Relaxed crystal structures

ZrTa2Ge3 (P-6m2), relaxed in r2SCAN:
{"group": "P-6m2", "cell": {"a": 3.434, "c": 10.915}, "sites": [["Zr", "1a", 0, 0, 0], ["Ta", "2g", 0, 0, 0.3376], ["Ge", "1d", "1/3", "2/3", 0.5], ["Ge", "2i", "2/3", "1/3", 0.1805]]}

ZrTa2Ge3 (Pnma), relaxed in r2SCAN:
{"group": "Pnma", "cell": {"a": 6.682, "b": 11.985, "c": 5.158}, "sites": [["Zr", "4c", 0.1773, 0.25, 0.1295], ["Ta", "8d", 0.1775, 0.5889, 0.1438], ["Ge", "4c", 0.048, 0.25, 0.6376], ["Ge", "8d", 0.0527, 0.5764, 0.6608]]}

ZrTa2Ge3 (P1), relaxed in r2SCAN:
{"group": "P1", "cell": {"a": 6.853, "b": 6.987, "c": 6.986, "alpha": 89.92, "beta": 70.54, "gamma": 90.23}, "sites": [["Ta", "1a", 0, 0, 0], ["Ta", "1a", 0.5038, 0.4933, 0.0047], ["Ge", "1a", 0.3375, 0.8448, 0.049], ["Ge", "1a", 0.6322, 0.1204, -0.0085], ["Ge", "1a", 0.1386, 0.3638, -0.0127], ["Ge", "1a", 0.8707, 0.6288, 0.0137], ["Ge", "1a", -0.0293, 0.6388, 0.3724], ["Zr", "1a", 0.5568, 0.8266, 0.3194], ["Zr", "1a", 0.9433, 0.3268, 0.6911], ["Zr", "1a", 0.4473, 0.1545, 0.6909], ["Ta", "1a", 0.2504, 0.1712, 0.2498], ["Ta", "1a", 0.7428, 0.3228, 0.2527], ["Ta", "1a", 0.7485, 0.819, 0.7523], ["Ta", "1a", 0.2536, 0.677, 0.7564], ["Ge", "1a", 0.8564, 0.0313, 0.4199], ["Ge", "1a", 0.3298, 0.4779, 0.4179], ["Ge", "1a", 0.1477, 0.9647, 0.584], ["Ge", "1a", 0.6202, 0.5172, 0.5971]]}

ZrTa2Ge3 (Pbam), relaxed in r2SCAN:
{"group": "Pbam", "cell": {"a": 9.634, "b": 10.474, "c": 8.449}, "sites": [["Zr", "8i", 0.3256, 0.454, 0.2409], ["Ta", "4f", 0, 0.5, 0.2407], ["Ta", "8i", 0.0786, 0.2475, 0.2604], ["Ta", "4g", 0.3423, 0.1831, 0], ["Ge", "8i", 0.3245, 0.1807, 0.3299], ["Ge", "4g", 0.1385, 0.3924, 0], ["Ge", "4g", 0.0441, 0.1192, 0], ["Ge", "4h", 0.132, 0.4152, 0.5], ["Ge", "4h", -0.0068, 0.1167, 0.5]]}

ZrTa2Ge3 (P21/c), relaxed in r2SCAN:
{"group": "P2_1/a", "cell": {"a": 6.803, "b": 7.033, "c": 27.7, "beta": 72.75}, "sites": [["Ta", "4e", -0.0743, -0.0034, 0.1313], ["Ge", "4e", 0.3, 0.8687, 0.1298], ["Ge", "4e", 0.5736, 0.1434, 0.121], ["Zr", "4e", -0.0002, 0.6712, 0.2063], ["Ge", "4e", 0.0752, 0.3598, 0.0141], ["Ta", "4e", 0.19, 0.1726, 0.1894], ["Ta", "4e", 0.681, 0.8383, 0.0624], ["Ge", "4e", 0.7985, 0.037, 0.2332], ["Ge", "4e", 0.083, 1.0124, 0.0345], ["Ta", "4e", -0.0222, 0, 0.3761], ["Ge", "4e", 0.3435, 0.8683, 0.3792], ["Ge", "4e", 0.6121, 0.1318, 0.3733], ["Zr", "4e", 0.0444, 0.6706, 0.4543], ["Zr", "4e", 0.9105, 0.3292, 0.2984], ["Ta", "4e", 0.2342, 0.1735, 0.4379], ["Ta", "4e", 0.7215, 0.8265, 0.3148], ["Ge", "4e", 0.8444, 0.0354, 0.4803], ["Ge", "4e", 0.1118, 0.964, 0.2717]]}

ZrTa2Ge3 (P21/c), relaxed in r2SCAN:
{"group": "P2_1/a", "cell": {"a": 6.81, "b": 7.021, "c": 26.482, "beta": 88.13}, "sites": [["Ta", "4e", 0.0572, -0.0115, 0.1317], ["Ge", "4e", 0.4353, 0.8887, 0.1264], ["Ge", "4e", 0.7071, 0.1575, 0.1236], ["Ge", "4e", 0.0948, 0.3592, 0.0133], ["Ta", "4e", 0.7427, 0.8456, 0.0618], ["Ge", "4e", 0.1167, 0.0112, 0.0351], ["Zr", "4e", 0.8952, 0.3242, 0.2052], ["Ta", "4e", 0.7259, 0.831, 0.1903], ["Ge", "4e", 0.0625, 0.9623, 0.2332], ["Ta", "4e", 0.6879, 0, 0.3763], ["Ge", "4e", 0.3176, 0.1312, 0.3793], ["Ge", "4e", 0.058, 0.8677, 0.3732], ["Zr", "4e", 0.5163, 0.3291, 0.4543], ["Zr", "4e", 0.8598, 0.6726, 0.2982], ["Ta", "4e", 0.3493, 0.8261, 0.438], ["Ta", "4e", 0.025, 0.1734, 0.315], ["Ge", "4e", 0.682, 0.9647, 0.4803], ["Ge", "4e", 0.6924, 0.0379, 0.2714]]}

ZrTa2Ge3 (P-1), no spin, relaxed in r2SCAN:
{"group": "P-1", "cell": {"a": 6.877, "b": 6.971, "c": 13.992, "alpha": 89.59, "beta": 70.38, "gamma": 90.3}, "sites": [["Ta", "2i", -0.0012, 0.0007, 0.2512], ["Ta", "2i", 0.4922, 0.5012, 0.2538], ["Ge", "2i", 0.3655, 0.8721, 0.2577], ["Ge", "2i", 0.6575, 0.1479, 0.2307], ["Ge", "2i", 0.1266, 0.3723, 0.2484], ["Ge", "2i", 0.8598, 0.6355, 0.257], ["Zr", "2i", 0.0502, 0.6739, 0.4082], ["Zr", "2i", 0.5522, 0.8334, 0.4074], ["Ge", "2i", 0.0395, 0.3347, 0.0745], ["Zr", "2i", 0.4419, 0.1609, 0.0942], ["Ta", "2i", 0.2465, 0.1732, 0.3743], ["Ta", "2i", 0.737, 0.3266, 0.3758], ["Ta", "2i", 0.7429, 0.8235, 0.1253], ["Ta", "2i", 0.2541, 0.6753, 0.1276], ["Ge", "2i", 0.8489, 0.0365, 0.4596], ["Ge", "2i", 0.3458, 0.4655, 0.4612], ["Ge", "2i", 0.1456, 0.9598, 0.0392], ["Ge", "2i", 0.6374, 0.5115, 0.0493]]}

ZrTa2Ge3 (P21/c), relaxed in r2SCAN:
{"group": "P2_1/a", "cell": {"a": 6.887, "b": 6.894, "c": 26.647, "beta": 92.14}, "sites": [["Ta", "4e", 0.4658, 0.9928, 0.1317], ["Ge", "4e", 0.8438, 0.8875, 0.1303], ["Ge", "4e", 0.1116, 0.1482, 0.1245], ["Ge", "4e", 0.3584, 0.4726, 0.0274], ["Ta", "4e", 0.1265, 0.7825, 0.0599], ["Ge", "4e", 0.4072, 0.0713, 0.0362], ["Zr", "4e", 0.3212, 0.3237, 0.2057], ["Ta", "4e", 0.1504, 0.8321, 0.1909], ["Ge", "4e", 0.4957, 0.9627, 0.2338], ["Ta", "4e", 0.1564, 0.0002, 0.3766], ["Ge", "4e", 0.7871, 0.1314, 0.3792], ["Ge", "4e", 0.5258, 0.8678, 0.3739], ["Zr", "4e", 0.0056, 0.3298, 0.4539], ["Zr", "4e", 0.3081, 0.6716, 0.2992], ["Ta", "4e", 0.8349, 0.8264, 0.4382], ["Ta", "4e", 0.4774, 0.1732, 0.3153], ["Ge", "4e", 0.1772, 0.9652, 0.4804], ["Ge", "4e", 0.1345, 0.0373, 0.2721]]}

ZrTa2Ge3 (Pbcm), relaxed in r2SCAN:
{"group": "Pbcm", "cell": {"a": 28.523, "b": 8.111, "c": 5.395}, "sites": [["Zr", "4d", 0.1362, 0.1236, 0.25], ["Zr", "4d", 0.2611, 0.6338, 0.25], ["Zr", "4d", 0.4349, 0.8647, 0.25], ["Ta", "4c", 0.2335, 0.25, 0], ["Ta", "4c", 0.4631, 0.25, 0], ["Ta", "4c", 0.8426, 0.25, 0], ["Ta", "4d", 0.0796, 0.5203, 0.25], ["Ta", "4d", 0.3092, 0.0061, 0.25], ["Ta", "4d", 0.3877, 0.4933, 0.25], ["Ge", "4a", 0, 0, 0], ["Ge", "4c", 0.0585, 0.25, 0], ["Ge", "4c", 0.6519, 0.25, 0], ["Ge", "4d", 0.0759, 0.8447, 0.25], ["Ge", "4d", 0.1727, 0.4541, 0.25], ["Ge", "4d", 0.2195, 0.9472, 0.25], ["Ge", "4d", 0.3091, 0.3405, 0.25], ["Ge", "4d", 0.3875, 0.1593, 0.25], ["Ge", "4d", 0.4778, 0.5475, 0.25]]}

Zr2Ta4Ge5 (Ibam), no spin, relaxed in r2SCAN:
{"group": "Ibam", "cell": {"a": 17.321, "b": 8.123, "c": 5.367}, "sites": [["Zr", "8j", 0.143, 0.1148, 0], ["Ta", "8f", 0.3107, 0, 0.25], ["Ta", "8j", 0.0649, 0.743, 0], ["Ge", "4a", 0, 0, 0.25], ["Ge", "8j", 0.0646, 0.409, 0], ["Ge", "8j", 0.2133, 0.7976, 0]]}
